Relaxed structures from a DFT study of the reaction Al(CH3)3(g) → Al(CH3)2* + CH3* (dissociative adsorption; Al(CH3)2 goes to the P atom and CH3 to the In atom) at two bonded surface atoms (bare In and bare P) on clean InP(110)

They can include metastable forms, forms that only their symmetry keeps from distorting, and reference structures, such as a clean host or a free molecule. Many lattices were held, and may come from another functional. Learned potentials proposed many of the starting structures, and made any amorphous part.

A slab (1 Al, 3 C, 21 H, 30 In and 30 P atoms), relaxed in r2SCAN+rVV10 with the first 24 atoms held:
85
Lattice="12.4857 0 0 0 11.7716 0 0 0 27.5" pbc="T T F"
H 0 1.01 6
H 4.162 1.01 6
H 8.324 1.01 6
H 0 6.896 6
H 4.162 6.896 6
H 8.324 6.896 6
H 2.081 3.589 6.261
H 6.243 3.589 6.261
H 10.405 3.589 6.261
H 2.081 9.475 6.261
H 6.243 9.475 6.261
H 10.405 9.475 6.261
In 0 0 7.429
In 4.162 0 7.429
In 8.324 0 7.429
P 2.081 4.414 7.429
P 6.243 4.414 7.429
P 10.405 4.414 7.429
In 0 5.886 7.429
In 4.162 5.886 7.429
In 8.324 5.886 7.429
P 2.081 10.3 7.429
P 6.243 10.3 7.429
P 10.405 10.3 7.429
P 0 1.392 9.532
P 4.162 1.391 9.533
P 8.325 1.395 9.529
In 2.081 2.868 9.481
In 6.243 2.867 9.479
In 10.406 2.87 9.482
P 0.003 7.272 9.537
P 4.162 7.268 9.539
P 8.327 7.274 9.533
In 2.085 8.748 9.481
In 6.243 8.743 9.471
In 10.407 8.749 9.479
P 2.084 4.312 11.597
P 6.244 4.304 11.595
P 10.405 4.309 11.599
In 4.171 5.794 11.603
In 8.321 5.791 11.584
In 12.484 5.794 11.592
P 2.081 10.188 11.597
P 6.253 10.179 11.586
P 10.399 10.189 11.592
In 4.175 11.656 11.566
In 8.322 11.678 11.573
In 12.482 11.666 11.571
P 4.204 1.363 13.657
P 8.322 1.393 13.656
P 12.475 1.39 13.652
In 2.116 2.785 13.669
P 4.16 7.278 13.674
P 8.317 7.272 13.676
P 12.478 7.299 13.667
In 6.237 8.752 13.743
In 10.39 8.76 13.75
In 6.25 2.89 13.758
In 10.397 2.874 13.75
In 2.088 8.758 13.756
In 8.298 5.382 15.347
In 4.17 11.264 15.338
In 8.32 11.283 15.324
In 12.472 11.283 15.321
In 12.428 5.436 15.354
In 4.194 5.547 15.511
P 2.052 4.147 15.821
P 6.23 4.126 15.98
P 10.384 4.14 15.982
P 6.251 10.023 15.979
P 10.399 10.038 15.977
P 2.07 10.053 15.976
H 3.541 7.808 17.146
H 0.684 7.156 17.284
H 5.046 6.92 17.467
C 3.954 6.884 17.56
Al 2.51 5.398 17.932
C 0.843 6.444 18.112
H 12.433 5.817 18.22
H 3.834 6.966 18.656
H 4.096 3.655 18.936
H 0.868 7.083 19.005
C 3.171 4.14 19.267
H 2.444 3.347 19.47
H 3.391 4.632 20.222

A slab (1 Al, 3 C, 21 H, 30 In and 30 P atoms), relaxed in r2SCAN+rVV10 with the first 24 atoms held:
85
Lattice="12.4857 0 0 0 11.7716 0 0 0 27.5" pbc="T T F"
H 0 1.01 6
H 4.162 1.01 6
H 8.324 1.01 6
H 0 6.896 6
H 4.162 6.896 6
H 8.324 6.896 6
H 2.081 3.589 6.261
H 6.243 3.589 6.261
H 10.405 3.589 6.261
H 2.081 9.475 6.261
H 6.243 9.475 6.261
H 10.405 9.475 6.261
In 0 0 7.429
In 4.162 0 7.429
In 8.324 0 7.429
P 2.081 4.414 7.429
P 6.243 4.414 7.429
P 10.405 4.414 7.429
In 0 5.886 7.429
In 4.162 5.886 7.429
In 8.324 5.886 7.429
P 2.081 10.3 7.429
P 6.243 10.3 7.429
P 10.405 10.3 7.429
P 0.001 1.387 9.534
P 4.163 1.383 9.538
P 8.325 1.39 9.532
In 2.085 2.857 9.465
In 6.242 2.864 9.477
In 10.406 2.865 9.481
P 0.001 7.286 9.528
P 4.164 7.264 9.545
P 8.322 7.276 9.533
In 6.236 8.746 9.475
In 2.095 8.75 9.485
In 10.4 8.752 9.478
P 2.084 4.346 11.544
P 6.244 4.31 11.584
P 10.401 4.312 11.595
In 4.184 5.811 11.633
In 8.317 5.798 11.589
In 12.472 5.806 11.577
P 2.08 10.173 11.614
P 6.245 10.178 11.595
P 10.396 10.187 11.595
In 4.164 11.656 11.58
In 8.313 11.675 11.579
In 12.484 11.657 11.571
P 0 1.398 13.642
P 8.287 1.407 13.65
In 2.101 2.851 13.598
P 4.174 1.389 13.658
In 10.383 2.847 13.724
P 4.175 7.215 13.737
P 0.013 7.29 13.673
P 8.318 7.275 13.682
In 6.21 8.738 13.747
In 10.398 8.752 13.748
In 6.214 2.935 13.763
In 2.14 8.737 13.78
In 8.284 5.38 15.343
In 12.346 5.399 15.306
In 8.318 11.294 15.31
In 12.476 11.292 15.324
In 4.174 11.29 15.354
P 2.118 4.338 15.717
In 4.343 5.811 15.899
P 6.249 4.124 15.995
P 10.354 4.105 15.981
P 6.253 10.039 15.971
P 10.398 10.048 15.964
P 2.075 10.064 15.981
H 11.966 1.806 16.997
H 4.529 1.892 17.028
Al 1.997 2.482 17.104
C 0.302 1.731 17.719
C 3.697 1.754 17.73
C 4.045 6.977 17.705
H 3.085 7.494 17.662
H 4.842 7.719 17.796
H 3.623 0.7 18.025
H 0.416 0.691 18.05
H 4.008 2.299 18.633
H 12.433 2.292 18.595
H 4.069 6.311 18.57

A slab (1 Al, 3 C, 21 H, 30 In and 30 P atoms), relaxed in r2SCAN+rVV10 with the first 24 atoms held:
85
Lattice="12.4857 0 0 0 11.7716 0 0 0 27.5" pbc="T T F"
H 0 1.01 6
H 4.162 1.01 6
H 8.324 1.01 6
H 0 6.896 6
H 4.162 6.896 6
H 8.324 6.896 6
H 2.081 3.589 6.261
H 6.243 3.589 6.261
H 10.405 3.589 6.261
H 2.081 9.475 6.261
H 6.243 9.475 6.261
H 10.405 9.475 6.261
In 0 0 7.429
In 4.162 0 7.429
In 8.324 0 7.429
P 2.081 4.414 7.429
P 6.243 4.414 7.429
P 10.405 4.414 7.429
In 0 5.886 7.429
In 4.162 5.886 7.429
In 8.324 5.886 7.429
P 2.081 10.3 7.429
P 6.243 10.3 7.429
P 10.405 10.3 7.429
P 0.001 1.389 9.532
P 4.164 1.387 9.533
P 8.325 1.389 9.537
In 2.083 2.861 9.475
In 6.244 2.862 9.477
In 10.406 2.864 9.481
P 4.164 7.279 9.53
P 8.325 7.275 9.533
P 12.482 7.279 9.531
In 2.08 8.75 9.48
In 6.246 8.752 9.482
In 10.401 8.756 9.485
P 2.085 4.318 11.584
P 6.252 4.305 11.595
P 10.403 4.306 11.599
In 4.177 5.792 11.574
In 8.327 5.8 11.589
In 12.481 5.791 11.575
P 2.079 10.184 11.592
P 6.248 10.185 11.602
P 10.399 10.191 11.601
In 4.164 11.659 11.576
In 8.321 11.68 11.592
In 12.483 11.664 11.573
P 0.001 7.299 13.65
P 4.164 7.301 13.649
P 4.169 1.361 13.651
P 8.324 1.393 13.685
P 12.481 1.362 13.651
In 2.082 2.815 13.673
In 6.232 2.856 13.736
In 10.417 2.855 13.739
P 8.329 7.298 13.67
In 2.082 8.79 13.772
In 6.245 8.784 13.781
In 10.411 8.789 13.777
In 4.255 5.448 15.322
In 8.326 5.403 15.315
In 12.392 5.447 15.325
In 8.327 11.28 15.367
In 0.006 11.364 15.483
In 4.167 11.357 15.477
P 2.082 4.264 15.824
P 6.263 4.134 15.982
P 10.386 4.132 15.986
P 2.085 10.026 15.975
P 6.248 10.041 16.008
P 10.408 10.044 16.006
H 0.136 1.787 16.491
H 4.041 1.78 16.473
C 0.465 1.603 17.525
C 3.722 1.599 17.51
H 0.792 0.563 17.681
H 3.394 0.56 17.672
Al 2.097 2.748 17.819
H 4.593 1.785 18.143
H 12.084 1.786 18.166
C 2.113 3.953 19.367
H 1.232 4.606 19.39
H 2.997 4.6 19.38
H 2.116 3.392 20.309

A slab (1 Al, 3 C, 21 H, 30 In and 30 P atoms), relaxed in r2SCAN+rVV10 with the first 24 atoms held:
85
Lattice="12.4857 0 0 0 11.7716 0 0 0 27.5" pbc="T T F"
H 0 1.01 6
H 4.162 1.01 6
H 8.324 1.01 6
H 0 6.896 6
H 4.162 6.896 6
H 8.324 6.896 6
H 2.081 3.589 6.261
H 6.243 3.589 6.261
H 10.405 3.589 6.261
H 2.081 9.475 6.261
H 6.243 9.475 6.261
H 10.405 9.475 6.261
In 0 0 7.429
In 4.162 0 7.429
In 8.324 0 7.429
P 2.081 4.414 7.429
P 6.243 4.414 7.429
P 10.405 4.414 7.429
In 0 5.886 7.429
In 4.162 5.886 7.429
In 8.324 5.886 7.429
P 2.081 10.3 7.429
P 6.243 10.3 7.429
P 10.405 10.3 7.429
P 0 1.389 9.529
P 4.163 1.387 9.536
P 8.326 1.388 9.537
In 2.082 2.86 9.476
In 6.245 2.86 9.476
In 10.407 2.864 9.48
P 4.165 7.278 9.529
P 8.324 7.274 9.534
P 12.484 7.281 9.529
In 2.082 8.752 9.48
In 6.246 8.754 9.484
In 10.4 8.756 9.486
P 2.085 4.319 11.584
P 6.254 4.295 11.6
P 10.403 4.305 11.597
In 4.184 5.784 11.568
In 8.326 5.798 11.59
In 12.479 5.792 11.573
P 2.08 10.187 11.59
P 6.247 10.189 11.603
P 10.4 10.192 11.603
In 4.164 11.665 11.584
In 8.322 11.68 11.594
In 12.483 11.668 11.574
P 0.002 7.305 13.644
P 4.169 7.299 13.633
P 4.162 1.361 13.671
P 8.326 1.391 13.689
P 12.479 1.351 13.654
In 2.071 2.816 13.673
In 6.232 2.851 13.749
In 10.424 2.85 13.736
P 8.332 7.301 13.669
In 2.088 8.787 13.762
In 6.247 8.782 13.778
In 10.412 8.797 13.784
In 8.324 5.406 15.313
In 4.261 5.455 15.31
In 12.394 5.454 15.318
In 8.323 11.28 15.371
In 4.155 11.331 15.476
In 12.484 11.364 15.515
P 2.086 4.278 15.826
P 6.264 4.141 15.988
P 10.388 4.138 15.978
P 2.082 10 15.973
P 6.247 10.035 16.009
P 10.398 10.04 16.02
H 1.172 1.238 16.428
H 4.054 1.775 16.549
H 12.145 1.976 17.126
C 0.629 1.522 17.34
C 3.765 1.683 17.608
Al 2.115 2.8 17.846
H 3.485 0.645 17.851
H 0.574 0.698 18.058
H 4.655 1.936 18.19
C 1.91 3.976 19.399
H 0.977 4.549 19.36
H 2.73 4.697 19.482
H 1.893 3.403 20.333

A slab (1 Al, 3 C, 21 H, 30 In and 30 P atoms), relaxed in r2SCAN+rVV10 with the first 24 atoms held:
85
Lattice="12.4857 0 0 0 11.7716 0 0 0 27.5" pbc="T T F"
H 0 1.01 6
H 4.162 1.01 6
H 8.324 1.01 6
H 0 6.896 6
H 4.162 6.896 6
H 8.324 6.896 6
H 2.081 3.589 6.261
H 6.243 3.589 6.261
H 10.405 3.589 6.261
H 2.081 9.475 6.261
H 6.243 9.475 6.261
H 10.405 9.475 6.261
In 0 0 7.429
In 4.162 0 7.429
In 8.324 0 7.429
P 2.081 4.414 7.429
P 6.243 4.414 7.429
P 10.405 4.414 7.429
In 0 5.886 7.429
In 4.162 5.886 7.429
In 8.324 5.886 7.429
P 2.081 10.3 7.429
P 6.243 10.3 7.429
P 10.405 10.3 7.429
P 0 1.39 9.534
P 4.164 1.387 9.531
P 8.324 1.388 9.537
In 2.083 2.86 9.475
In 6.243 2.862 9.476
In 10.404 2.863 9.481
P 4.163 7.279 9.53
P 8.325 7.274 9.534
P 12.482 7.278 9.529
In 2.079 8.751 9.48
In 6.247 8.753 9.484
In 10.401 8.756 9.485
P 2.084 4.315 11.586
P 6.249 4.301 11.597
P 10.399 4.3 11.601
In 4.177 5.791 11.573
In 8.323 5.797 11.589
In 12.476 5.783 11.567
P 2.08 10.188 11.59
P 6.245 10.185 11.605
P 10.398 10.195 11.599
In -0.001 11.667 11.578
In 4.166 11.665 11.576
In 8.318 11.679 11.593
P 4.16 7.302 13.646
P 12.479 7.3 13.631
P 4.171 1.349 13.656
P 8.323 1.389 13.689
P 12.484 1.359 13.668
In 2.089 2.811 13.675
In 6.226 2.848 13.737
In 10.416 2.85 13.746
P 8.318 7.3 13.667
In 2.075 8.788 13.763
In 6.236 8.79 13.789
In 10.402 8.786 13.77
In 8.318 5.407 15.311
In 4.246 5.45 15.318
In 12.378 5.457 15.308
In 8.326 11.277 15.372
In 0.008 11.331 15.475
In 4.167 11.364 15.518
P 2.068 4.277 15.824
P 6.256 4.138 15.978
P 10.379 4.141 15.985
P 2.082 10.001 15.973
P 6.251 10.037 16.023
P 10.404 10.032 16.004
H 2.995 1.242 16.423
H 0.113 1.779 16.543
H 4.507 1.973 17.13
C 3.536 1.521 17.338
C 0.402 1.682 17.602
H 0.684 0.644 17.839
Al 2.05 2.801 17.842
H 3.583 0.696 18.055
H 11.998 1.932 18.185
C 2.262 3.967 19.4
H 3.197 4.537 19.363
H 1.444 4.691 19.49
H 2.278 3.389 20.332
